Relaxed structures: In0.5625Al0.4375As/GaAs0.875Sb0.125 on InP(001)

Each layer is strained to the substrate's lattice, and an alloy is one quasirandom cell.

A superlattice of the two layers (Al11As45Ga24In13Sb3), relaxed in r2SCAN:
96
Lattice="8.3226 0 0 0 8.3226 0 0 0 34.3683" pbc="T T T"
Al 4.176 4.179 0.737
In 8.3 4.19 0.749
In 4.152 8.308 0.829
In 0.005 8.29 0.853
As 2.178 4.261 2.178
As 6.137 4.163 2.253
As 6.233 -0.001 2.437
As 2.085 8.23 2.412
Al 6.224 2.135 3.704
Al 2.099 6.173 3.718
Al 6.222 6.187 3.697
In 2.095 2.153 3.754
As 8.314 6.116 5.047
As 4.168 6.127 5.079
As 4.286 2.182 5.198
As 8.198 2.19 5.17
Al 4.197 4.192 6.596
Al 8.285 4.192 6.587
In 4.198 8.281 6.589
In 8.279 8.279 6.585
As 2.081 4.164 7.889
As 6.241 4.277 8.005
As 2.086 0.003 8.1
As 6.228 8.218 8.219
In 2.105 2.149 9.579
In 6.224 2.148 9.573
In 2.104 6.18 9.579
Al 6.226 6.181 9.571
As 8.21 6.202 10.988
As 8.321 2.103 11.113
As 4.283 6.107 11.079
As 4.17 2.204 11.2
Al 4.202 4.195 12.639
In 4.216 8.282 12.572
In 8.264 8.274 12.581
In 8.282 4.196 12.654
As 2.184 4.282 14.052
As 2.081 8.196 14.06
As 6.138 4.164 14.193
As 6.237 8.321 14.248
In 2.098 2.067 15.475
Al 2.102 6.251 15.523
Al 6.223 2.093 15.573
Al 6.222 6.231 15.575
As 0.022 6.246 16.894
As 4.139 6.266 16.932
As 4.223 2.062 17.007
As 8.26 2.08 16.968
Ga 0.075 4.181 18.282
Ga 4.079 4.182 18.29
Ga 8.319 8.309 18.332
Ga 4.165 8.308 18.367
As 2.078 4.167 19.724
Sb 6.239 4.185 19.75
As 2.076 8.318 19.72
As 6.247 8.304 19.742
Ga 2.085 2.075 21.094
Ga 2.078 6.249 21.116
Ga 6.236 1.993 21.165
Ga 6.245 6.337 21.214
As 0.014 2.064 22.475
As 4.147 2.063 22.516
As 0.02 6.261 22.532
As 4.142 6.262 22.533
Ga 0.003 4.136 23.847
Ga 0.019 0.028 23.871
Ga 4.143 0.004 23.907
Ga 4.16 4.159 23.884
As 2.061 0.019 25.244
As 6.263 0.015 25.241
As 2.06 4.145 25.242
As 6.266 4.146 25.24
Ga 2.071 2.065 26.633
Ga 6.341 6.242 26.584
Ga 1.993 6.259 26.562
Ga 6.253 2.08 26.65
As 0.018 2.065 28.026
As 4.143 2.063 28.009
As 0.022 6.261 28.032
Sb 4.151 6.25 28.024
Ga 4.061 4.054 29.433
Ga 0.088 4.154 29.365
Ga 0.008 0.013 29.459
Ga 4.157 0.096 29.499
Sb 6.252 4.137 30.841
As 2.087 0.024 30.866
As 6.237 0.038 30.862
As 2.061 4.139 30.852
Ga 2.1 6.243 32.218
Ga 6.249 2.005 32.345
Ga 2.075 2.081 32.266
Ga 6.219 6.331 32.259
As 0.019 2.042 33.645
As 4.161 6.181 33.642
As -0.001 6.279 33.552
As 4.144 2.145 33.684
